Relaxed point defects in TiV2Tc2 (R-3m)

Each is one defect in a periodic cell, named by the atoms that it adds and removes. Nearby atoms may have rearranged, and its site needn't be the most stable one. Unless it was free, the lattice is the bulk crystal's, which may come from another functional.

One Ti vacancy (Tc22Ti10V22), relaxed in r2SCAN:
54
Lattice="-2.1149 -1.221 9.0647 -8.4594 2.442 -4.5323 2.1149 -8.5471 -4.5323" pbc="T T T"
V -6.345 -6.105 -6.31
Tc -6.345 -3.667 -5.483
Ti -4.241 -4.888 -4.538
Ti -6.355 -1.206 -4.535
Tc -6.352 -6.11 -3.574
Tc -2.114 -6.106 -3.584
Tc -4.229 -2.439 -3.585
Tc -6.381 1.24 -3.593
V -4.235 -7.324 -2.793
V 0.012 -7.331 -2.816
V -6.348 -3.666 -2.793
V -2.112 -3.658 -2.796
V -8.457 0.021 -2.818
V -4.236 0.009 -2.799
V -4.242 -4.893 -1.73
V 0.002 -4.875 -1.733
V -6.347 -1.216 -1.736
V -2.103 -1.214 -1.718
Tc -6.348 1.223 -0.951
Tc -6.378 -6.128 -0.937
Tc -2.112 -6.106 -0.947
Tc -8.46 -2.438 -0.95
Tc -4.233 -2.442 -0.948
Tc 0 -2.4 -0.939
Ti -4.246 -7.329 0.002
Ti 0.006 -7.339 -0.001
Ti -6.356 -3.684 0.002
Ti -2.103 -3.642 -0.002
Ti -8.465 0.013 0.001
Ti -4.213 0.003 -0.002
Tc -8.459 -4.926 0.939
Tc -4.226 -4.884 0.948
Tc 0 -4.888 0.95
Tc -6.347 -1.22 0.947
Tc -2.082 -1.198 0.937
Tc -2.111 -8.549 0.951
V -6.356 -6.112 1.718
V -2.113 -6.11 1.736
V -8.461 -2.451 1.733
V -4.217 -2.433 1.73
V -4.223 -7.335 2.799
V -0.002 -7.347 2.818
V -6.347 -3.668 2.796
V -2.111 -3.66 2.793
V -8.472 0.005 2.816
V -4.224 -0.002 2.793
Tc -2.078 -8.566 3.593
Tc -4.231 -4.887 3.585
Tc -6.346 -1.22 3.584
Tc -2.108 -1.217 3.574
Ti -2.104 -6.12 4.535
Ti -4.219 -2.438 4.538
Tc -2.115 -3.659 5.483
V -2.114 -1.222 6.31

One V vacancy (Tc22Ti11V21), relaxed in r2SCAN:
54
Lattice="-2.1149 -1.221 9.0647 -8.4594 2.442 -4.5323 2.1149 -8.5471 -4.5323" pbc="T T T"
Tc -6.373 -6.115 -6.335
Tc -6.36 -3.643 -5.472
Ti -4.223 -4.869 -4.528
Ti -6.352 -1.212 -4.525
Tc -6.333 -6.091 -3.591
Tc -2.132 -6.108 -3.585
Tc -4.23 -2.434 -3.593
Tc -6.343 1.206 -3.588
V -4.257 -7.336 -2.801
V 0 -7.34 -2.798
V -6.365 -3.669 -2.797
V -2.132 -3.655 -2.792
V -8.479 0.009 -2.801
V -4.238 -0.01 -2.791
V -4.244 -4.886 -1.736
V -0.007 -4.9 -1.721
V -6.366 -1.216 -1.729
V -2.123 -1.226 -1.725
Tc -6.364 -6.108 -0.93
Tc -2.115 -6.134 -0.948
Tc -4.25 -2.452 -0.945
Tc -8.485 -2.418 -0.949
Tc -0.015 -2.448 -0.928
Tc -6.347 1.205 -0.94
Ti -0.01 -7.45 -0.035
Ti -4.247 -7.328 -0.002
Ti -6.367 -3.66 0.003
Ti -2.128 -3.678 0.007
Ti -4.236 -0.015 0.014
Ti -0.027 -0.01 -0.008
Ti -8.58 0.064 -0.036
Tc -8.477 -4.863 0.942
Tc -4.243 -4.897 0.945
Tc -0.011 -4.91 0.943
Tc -6.381 -1.211 0.94
Tc -2.141 -8.544 0.961
Tc -2.153 -1.245 1.005
V -2.117 -6.116 1.736
V -4.251 -2.454 1.711
V -8.474 -2.429 1.74
V -6.388 -6.121 1.755
V -4.253 -7.337 2.801
V -0.006 -7.339 2.783
V -6.359 -3.658 2.803
V -2.132 -3.657 2.808
V -8.481 0.009 2.782
V -4.233 -0.02 2.806
Tc -2.128 -8.552 3.603
Tc -4.235 -4.871 3.585
Tc -6.335 -1.219 3.585
Ti -2.129 -6.111 4.532
Ti -4.138 -2.386 4.499
Tc -2.129 -3.681 5.493
V -2.125 -1.22 6.271

One Tc vacancy (Tc21Ti11V22), relaxed in r2SCAN:
54
Lattice="-2.1149 -1.221 9.0647 -8.4594 2.442 -4.5323 2.1149 -8.5471 -4.5323" pbc="T T T"
V -6.343 -6.105 -6.263
Tc -6.34 -3.642 -5.495
Ti -4.333 -4.941 -4.495
Ti -6.347 -1.219 -4.527
Tc -2.133 -6.105 -3.583
Tc -4.241 -2.459 -3.586
Tc -6.342 1.224 -3.599
V -4.247 -7.309 -2.804
V 0.011 -7.329 -2.786
V -6.345 -3.681 -2.804
V -2.124 -3.672 -2.8
V -8.461 0.012 -2.785
V -4.225 0.002 -2.799
V -4.215 -4.878 -1.714
V 0.001 -4.9 -1.736
V -6.354 -1.212 -1.731
V -2.111 -1.223 -1.741
Tc -6.34 -6.098 -1.025
Tc -6.325 1.218 -0.96
Tc -2.092 -6.117 -0.938
Tc -8.459 -2.418 -0.94
Tc -4.227 -2.434 -0.943
Tc -0.002 -2.448 -0.947
Ti 0.109 -7.388 0.04
Ti -8.451 -7.321 -0.014
Ti -4.226 -7.318 -0.006
Ti -6.345 -3.659 -0.007
Ti -2.104 -3.671 0.002
Ti -4.225 0.004 0.009
Ti -8.459 0.124 0.039
Tc -2.094 -8.547 0.945
Tc -8.458 -4.879 0.931
Tc -4.225 -4.884 0.944
Tc 0.014 -4.903 0.948
Tc -6.353 -1.199 0.947
Tc -2.112 -1.222 0.938
V -6.351 -6.107 1.725
V -2.104 -6.108 1.734
V -8.46 -2.425 1.723
V -4.232 -2.444 1.735
V -4.234 -7.317 2.796
V -0.007 -7.316 2.815
V -6.339 -3.672 2.795
V -2.108 -3.663 2.799
V -8.457 -0.008 2.813
V -4.22 0.01 2.804
Tc -2.121 -8.544 3.586
Tc -4.245 -4.893 3.594
Tc -6.339 -1.222 3.588
Tc -2.133 -1.233 3.572
Ti -2.122 -6.1 4.535
Ti -4.236 -2.452 4.54
Tc -2.108 -3.648 5.477
V -2.097 -1.209 6.257
